Relaxed surfaces of TiNb3C4 (Cmmm)

Miller indices refer to the conventional cell with roughly a = 6.3 Å, b = 9.0 Å, c = 3.2 Å. A slab's termination, or an adsorbate's site, needn't be the most stable one. Unless it was free, the lattice is the bulk crystal's, which may come from another functional.

A (201) slab with CO added as an adsorbate (C17Nb12OTi4), relaxed in RPBE with the first 16 atoms held:
34
Lattice="6.3222 0 0 0.0018 6.3222 0 0 0 21.5218" pbc="T T F"
C 1.585 1.585 6.141
C 4.734 1.587 6.124
C 1.588 4.734 6.124
C 4.737 4.735 6.116
Nb 0.005 0.005 6.296
Nb 3.156 0.003 6.287
Nb 0.004 3.156 6.287
Ti 3.157 3.156 6.29
C 3.143 0.016 8.344
C 0.017 3.143 8.344
C 3.142 3.141 8.346
C 0.015 0.015 8.368
Ti 1.593 1.592 8.448
Nb 4.727 1.594 8.449
Nb 1.595 4.727 8.449
Nb 4.73 4.728 8.441
Ti 0.016 0.016 10.582
Nb 3.142 0.017 10.585
C 1.561 1.561 10.595
Nb 0.018 3.142 10.585
Nb 3.146 3.146 10.592
C 4.76 1.561 10.677
C 1.563 4.76 10.677
C 4.757 4.756 10.661
Nb 4.75 1.574 12.735
Nb 1.575 4.749 12.735
Ti 4.745 4.743 12.708
Nb 1.582 1.582 12.81
C 3.181 3.18 12.901
C 6.306 3.18 12.889
C 3.182 6.305 12.889
C 6.308 6.306 12.87
C 1.584 1.574 15.067
O 1.591 1.572 16.217

A (201) slab with CO added as an adsorbate (C17Nb12OTi4), relaxed in RPBE with the first 16 atoms held:
34
Lattice="6.3222 0 0 0.0018 6.3222 0 0 0 21.5218" pbc="T T F"
C 1.585 1.585 6.141
C 4.734 1.587 6.124
C 1.588 4.734 6.124
C 4.737 4.735 6.116
Nb 0.005 0.005 6.296
Nb 3.156 0.003 6.287
Nb 0.004 3.156 6.287
Ti 3.157 3.156 6.29
C 3.143 0.016 8.344
C 0.017 3.143 8.344
C 3.142 3.141 8.346
C 0.015 0.015 8.368
Ti 1.593 1.592 8.448
Nb 4.727 1.594 8.449
Nb 1.595 4.727 8.449
Nb 4.73 4.728 8.441
Nb 3.187 3.187 10.588
Nb 6.292 3.191 10.582
Nb 3.193 6.291 10.582
Ti 6.296 6.294 10.578
C 1.566 1.566 10.65
C 4.759 1.562 10.677
C 1.563 4.759 10.677
C 4.763 4.762 10.652
Nb 1.575 1.575 12.713
Nb 4.746 1.572 12.734
Nb 1.574 4.746 12.734
Ti 4.74 4.738 12.8
C 0.003 0.003 12.878
C 3.156 3.155 12.905
C 6.322 3.157 12.892
C 3.159 6.321 12.892
C 4.744 4.732 15.018
O 4.743 4.722 16.166

A (201) slab with CO added as an adsorbate (C17Nb12OTi4), relaxed in RPBE with the first 16 atoms held:
34
Lattice="6.3222 0 0 0.0018 6.3222 0 0 0 21.5218" pbc="T T F"
C 1.585 1.585 6.141
C 4.734 1.587 6.124
C 1.588 4.734 6.124
C 4.737 4.735 6.116
Nb 0.005 0.005 6.296
Nb 3.156 0.003 6.287
Nb 0.004 3.156 6.287
Ti 3.157 3.156 6.29
C 3.143 0.016 8.344
C 0.017 3.143 8.344
C 3.142 3.141 8.346
C 0.015 0.015 8.368
Ti 1.593 1.592 8.448
Nb 4.727 1.594 8.449
Nb 1.595 4.727 8.449
Nb 4.73 4.728 8.441
Nb 3.166 3.165 10.49
Ti 6.321 6.319 10.55
C 1.567 1.567 10.639
Nb 6.31 3.18 10.593
Nb 3.182 6.309 10.593
C 4.763 1.565 10.67
C 1.566 4.763 10.67
C 4.76 4.758 10.677
Nb 4.795 1.542 12.737
Nb 1.562 1.562 12.724
Nb 1.543 4.795 12.737
Ti 4.795 4.793 12.735
C 0.007 0.007 12.876
C 3.175 0.002 12.907
C 0.002 3.176 12.907
C 3.172 3.173 13.578
C 3.228 3.224 14.906
O 3.279 3.271 16.086
